Relaxed structures: Pm-3m PrCd(100) on Cmcm HfGe2(010)

1 cell of PrCd(100) on 1 of HfGe2(010), with [001] along [001]; the film is strained by −1.8% and −3.0% in the plane and +4.6% along its normal. The learned potential PET-MAD placed the film on the substrate, for up to three pairs of terminations. DFT then relaxed up to 6 Å on each side of the interface, with the rest of the substrate held and the rest of the film rigid, and the same atoms of each slab alone.

The interface (3 Cd, 8 Ge, 4 Hf and 3 Pr atoms), relaxed in r2SCAN+rVV10:
18
Lattice="3.7328 0 0 0 3.7797 0 0 0 38.4" pbc="T T F"
Ge 0.933 1.887 6.568
Hf 2.797 3.778 6.728
Ge 2.798 1.887 8.698
Hf 0.933 3.775 9.422
Ge 2.8 0 11.56
Ge 0.933 1.89 11.552
Hf 2.8 1.89 13.709
Ge 0.933 0 14.405
Ge 2.8 0.001 16.207
Hf 0.934 1.891 16.819
Ge 0.934 0.001 19.042
Ge 2.8 1.892 19.069
Pr 2.8 0.002 21.505
Cd 0.934 1.894 23.603
Pr 2.8 0.005 25.523
Cd 0.934 1.895 27.533
Pr 2.797 3.778 29.599
Cd 0.933 1.888 31.561

The slab of Cmcm HfGe2(010) alone (8 Ge and 4 Hf atoms), relaxed in r2SCAN+rVV10:
12
Lattice="3.7328 0 0 0 3.7797 0 0 0 25.6" pbc="T T F"
Ge 0.933 1.887 6.602
Hf 2.797 3.778 6.762
Ge 2.798 1.887 8.732
Hf 0.933 3.775 9.456
Ge 2.8 0 11.594
Ge 0.933 1.89 11.585
Hf 2.8 1.89 13.743
Ge 0.933 0 14.439
Ge 2.8 0 16.315
Hf 0.933 1.89 16.747
Ge 0.933 0.001 18.999
Ge 2.8 1.891 19.285

The strained slab of Pm-3m PrCd(100) alone (3 Cd and 3 Pr atoms), relaxed in r2SCAN+rVV10:
6
Lattice="3.7328 0 0 0 3.7797 0 0 0 24" pbc="T T F"
Pr 2.801 0.011 7.128
Cd 0.935 1.901 9.017
Pr 2.801 0.011 11.033
Cd 0.934 1.9 13.045
Pr 2.798 0.003 15.112
Cd 0.933 1.893 17.074

The interface (3 Cd, 8 Ge, 4 Hf and 3 Pr atoms), relaxed in r2SCAN+rVV10:
18
Lattice="3.7328 0 0 0 3.7797 0 0 0 38.4" pbc="T T F"
Ge 2.803 0.011 6.541
Ge 0.933 1.896 6.521
Hf 2.8 1.889 8.829
Ge 0.933 3.778 9.19
Ge 2.8 0 11.084
Hf 0.933 1.89 11.78
Ge 0.933 0 13.929
Ge 2.8 1.89 13.938
Hf 2.801 3.779 16.081
Ge 0.935 1.889 16.885
Ge 2.803 1.887 18.758
Hf 0.937 3.777 19.076
Pr 2.808 1.885 21.72
Cd 0.943 3.773 23.801
Pr 2.811 1.883 25.749
Cd 0.945 3.772 27.755
Pr 2.809 1.875 29.821
Cd 0.944 3.765 31.783

The slab of Cmcm HfGe2(010) alone (8 Ge and 4 Hf atoms), relaxed in r2SCAN+rVV10:
12
Lattice="3.7328 0 0 0 3.7797 0 0 0 25.6" pbc="T T F"
Ge 2.803 0.011 6.601
Ge 0.933 1.896 6.582
Hf 2.8 1.889 8.889
Ge 0.933 3.778 9.25
Ge 2.8 0 11.144
Hf 0.933 1.89 11.84
Ge 0.933 0 13.99
Ge 2.8 1.89 13.998
Hf 2.8 0 16.151
Ge 0.934 1.89 16.979
Hf 0.942 0 19.025
Ge 2.81 1.89 19.219

The interface (3 Cd, 8 Ge, 4 Hf and 3 Pr atoms), relaxed in r2SCAN+rVV10:
18
Lattice="3.7328 0 0 0 3.7797 0 0 0 38.4" pbc="T T F"
Ge 2.803 0.011 6.794
Ge 0.933 1.896 6.774
Hf 2.8 1.889 9.082
Ge 0.933 3.778 9.443
Ge 2.8 0 11.337
Hf 0.933 1.89 12.033
Ge 0.933 0 14.182
Ge 2.8 1.89 14.191
Hf 2.8 0 16.342
Ge 0.933 1.89 17.096
Ge 2.8 1.889 18.905
Hf 0.934 3.779 19.418
Cd 2.801 1.888 21.555
Pr 0.934 3.778 23.492
Cd 2.8 1.889 25.538
Pr 0.932 3.779 27.47
Cd 2.802 1.884 29.603
Pr 0.934 3.773 31.525

The strained slab of Pm-3m PrCd(100) alone (3 Cd and 3 Pr atoms), relaxed in r2SCAN+rVV10:
6
Lattice="3.7328 0 0 0 3.7797 0 0 0 24" pbc="T T F"
Cd 2.818 1.883 6.984
Pr 0.951 3.773 8.948
Cd 2.817 1.885 10.993
Pr 0.948 3.776 13.022
Cd 2.817 1.881 15.155
Pr 0.949 3.77 17.077
